Relaxed structures from a DFT study of these cases:
- Ni in place of one Co atom in the top plane of the Co/Si-terminated CoSi2(110) surface
- Ni in place of one Co atom 1.9 Å below the Co/Si-terminated CoSi2(110) surface
- Ni in place of one Co atom 3.8 Å below the Co/Si-terminated CoSi2(110) surface

They can include metastable forms, forms that only their symmetry keeps from distorting, and reference structures, such as a clean host or a free molecule. Many lattices were held, and may come from another functional. Learned potentials proposed many of the starting structures, and made any amorphous part.

A slab (23 Co, 1 Ni and 48 Si atoms), relaxed in rev-vdW-DF2 with the first 24 atoms held:
72
Lattice="9.2596 0 0 -3.0865 8.73 0 0 0 23" pbc="T T F"
Si 0.772 1.091 5.5
Co 3.086 1.091 5.5
Si 5.401 1.091 5.5
Co 0 3.274 5.5
Si 2.315 3.274 5.5
Si 6.945 3.274 5.5
Si -0.772 5.456 5.5
Si 3.858 5.456 5.5
Co 6.173 5.456 5.5
Si 0.772 7.639 5.5
Co 3.086 7.639 5.5
Si 5.402 7.639 5.5
Co 0 0 7.39
Si 2.315 0 7.39
Si 6.945 0 7.39
Si -0.772 2.183 7.39
Si 3.858 2.183 7.39
Co 6.173 2.183 7.39
Si 0.772 4.365 7.39
Co 3.087 4.365 7.39
Si 5.401 4.365 7.39
Si -2.315 6.548 7.39
Co 0 6.548 7.39
Si 2.315 6.548 7.39
Si 0.766 1.084 9.294
Co 3.086 1.091 9.284
Si 5.403 1.094 9.287
Co 0 3.273 9.284
Si 2.317 3.277 9.288
Si 6.942 3.271 9.288
Si -0.769 5.458 9.287
Si 3.856 5.453 9.288
Co 6.172 5.457 9.284
Si 0.771 7.635 9.288
Co 3.087 7.638 9.284
Si 5.407 7.646 9.294
Co 0 0 11.201
Si 6.944 0.004 11.168
Si 3.86 2.184 11.175
Co 6.173 2.181 11.179
Si 8.482 2.182 11.167
Si 0.773 4.367 11.174
Co 3.086 4.364 11.178
Si 5.399 4.361 11.174
Si -2.31 6.548 11.168
Co -0.001 6.547 11.179
Si 2.312 6.544 11.174
Si -0.77 8.725 11.168
Co 3.082 1.087 13.032
Co -0.002 3.268 13.03
Co 6.173 5.459 13.026
Co 3.09 7.639 13.026
Si 0.773 1.094 13.105
Si 5.407 1.1 13.105
Si 2.323 3.286 13.106
Si 6.933 3.266 13.107
Si 3.849 5.442 13.11
Si -0.765 5.464 13.106
Si 0.769 7.624 13.106
Si 5.398 7.633 13.106
Si 3.847 2.172 14.939
Si 0.764 4.347 14.942
Si 2.353 0.009 14.954
Si -0.772 2.224 14.957
Co 6.17 2.183 14.973
Co 3.086 4.364 14.975
Si 5.416 4.388 14.953
Co 0.001 6.544 14.973
Si 6.939 6.491 14.968
Si 2.33 6.568 14.951
Si 3.808 8.707 14.966
Ni 6.17 8.725 14.997

A slab (23 Co, 1 Ni and 48 Si atoms), relaxed in rev-vdW-DF2 with the first 24 atoms held:
72
Lattice="9.2596 0 0 -3.0865 8.73 0 0 0 23" pbc="T T F"
Si 0.772 1.091 5.5
Co 3.086 1.091 5.5
Si 5.401 1.091 5.5
Co 0 3.274 5.5
Si 2.315 3.274 5.5
Si 6.945 3.274 5.5
Si -0.772 5.456 5.5
Si 3.858 5.456 5.5
Co 6.173 5.456 5.5
Si 0.772 7.639 5.5
Co 3.086 7.639 5.5
Si 5.402 7.639 5.5
Co 0 0 7.39
Si 2.315 0 7.39
Si 6.945 0 7.39
Si -0.772 2.183 7.39
Si 3.858 2.183 7.39
Co 6.173 2.183 7.39
Si 0.772 4.365 7.39
Co 3.087 4.365 7.39
Si 5.401 4.365 7.39
Si -2.315 6.548 7.39
Co 0 6.548 7.39
Si 2.315 6.548 7.39
Si 0.769 1.088 9.29
Co 3.087 1.091 9.298
Si 5.404 1.095 9.291
Co -0.001 3.275 9.285
Si 2.317 3.278 9.29
Si 6.942 3.268 9.285
Si -0.767 5.461 9.285
Si 3.854 5.452 9.285
Co 6.173 5.456 9.285
Si 0.769 7.635 9.29
Co 3.088 7.638 9.285
Si 5.404 7.645 9.285
Si 2.321 0.01 11.19
Si 6.947 0.004 11.167
Si 3.851 2.173 11.19
Co 6.168 2.184 11.187
Si 8.486 2.178 11.167
Si 5.39 4.349 11.151
Si 0.775 4.369 11.167
Co 3.09 4.361 11.187
Si 2.311 6.544 11.167
Si -2.304 6.564 11.151
Co -0.004 6.552 11.187
Co -3.081 8.728 11.187
Co -0.008 3.279 13.028
Ni 6.173 5.456 13.013
Co 3.094 7.633 13.028
Si 0.751 1.095 13.107
Co 3.086 1.091 13.101
Si 5.422 1.088 13.107
Si 6.943 3.246 13.114
Si 2.305 3.292 13.107
Si 3.832 5.446 13.114
Si -0.747 5.467 13.113
Si 0.781 7.62 13.107
Si 5.402 7.667 13.114
Si 3.913 2.261 14.88
Si -0.828 8.652 14.879
Si -0.738 2.19 14.954
Co 6.19 2.196 14.971
Si 0.776 4.331 14.954
Co 3.093 4.386 14.971
Si 5.442 4.423 15.028
Co -0.007 6.526 14.971
Si 6.903 6.49 15.028
Si 2.31 6.583 14.955
Si 3.823 8.723 14.955
Co 6.155 8.717 14.971

A slab (23 Co, 1 Ni and 48 Si atoms), relaxed in rev-vdW-DF2 with the first 24 atoms held:
72
Lattice="9.2596 0 0 -3.0865 8.73 0 0 0 23" pbc="T T F"
Si 0.772 1.091 5.5
Co 3.086 1.091 5.5
Si 5.401 1.091 5.5
Co 0 3.274 5.5
Si 2.315 3.274 5.5
Si 6.945 3.274 5.5
Si -0.772 5.456 5.5
Si 3.858 5.456 5.5
Co 6.173 5.456 5.5
Si 0.772 7.639 5.5
Co 3.086 7.639 5.5
Si 5.402 7.639 5.5
Co 0 0 7.39
Si 2.315 0 7.39
Si 6.945 0 7.39
Si -0.772 2.183 7.39
Si 3.858 2.183 7.39
Co 6.173 2.183 7.39
Si 0.772 4.365 7.39
Co 3.087 4.365 7.39
Si 5.401 4.365 7.39
Si -2.315 6.548 7.39
Co 0 6.548 7.39
Si 2.315 6.548 7.39
Si 0.773 1.092 9.271
Co 3.081 1.09 9.29
Si 5.399 1.098 9.286
Co 0.001 3.268 9.291
Si 2.321 3.282 9.289
Si 6.937 3.273 9.286
Si 3.852 5.448 9.289
Si -0.764 5.456 9.286
Co 6.173 5.462 9.291
Si 0.774 7.631 9.286
Co 3.092 7.64 9.291
Si 5.4 7.637 9.27
Ni 0 -0.001 11.201
Si 6.917 0.001 11.175
Si 3.863 2.187 11.176
Co 6.177 2.179 11.185
Si 8.477 2.207 11.175
Si 0.775 4.37 11.176
Co 3.087 4.365 11.187
Si 5.399 4.359 11.176
Si -2.304 6.522 11.175
Co -0.004 6.55 11.185
Si 2.311 6.543 11.176
Si -0.745 8.728 11.174
Co 3.082 1.088 13.036
Co 0.001 3.267 13.037
Co 6.174 5.461 13.039
Co 3.092 7.64 13.038
Si 0.775 1.094 13.144
Si 5.404 1.102 13.115
Si 2.325 3.286 13.115
Si 6.935 3.266 13.115
Si 3.849 5.442 13.115
Si -0.76 5.461 13.115
Si 0.77 7.626 13.115
Si 5.399 7.634 13.144
Si 3.847 2.169 14.945
Si 0.765 4.351 14.944
Si 5.407 4.375 14.942
Si 6.946 6.536 14.95
Si 2.326 6.557 14.944
Co 0.001 0 14.982
Si 2.329 0.006 14.954
Si -0.77 2.196 14.953
Co 6.17 2.183 14.979
Co 3.087 4.364 14.985
Co 0.004 6.545 14.979
Si 3.847 8.723 14.952
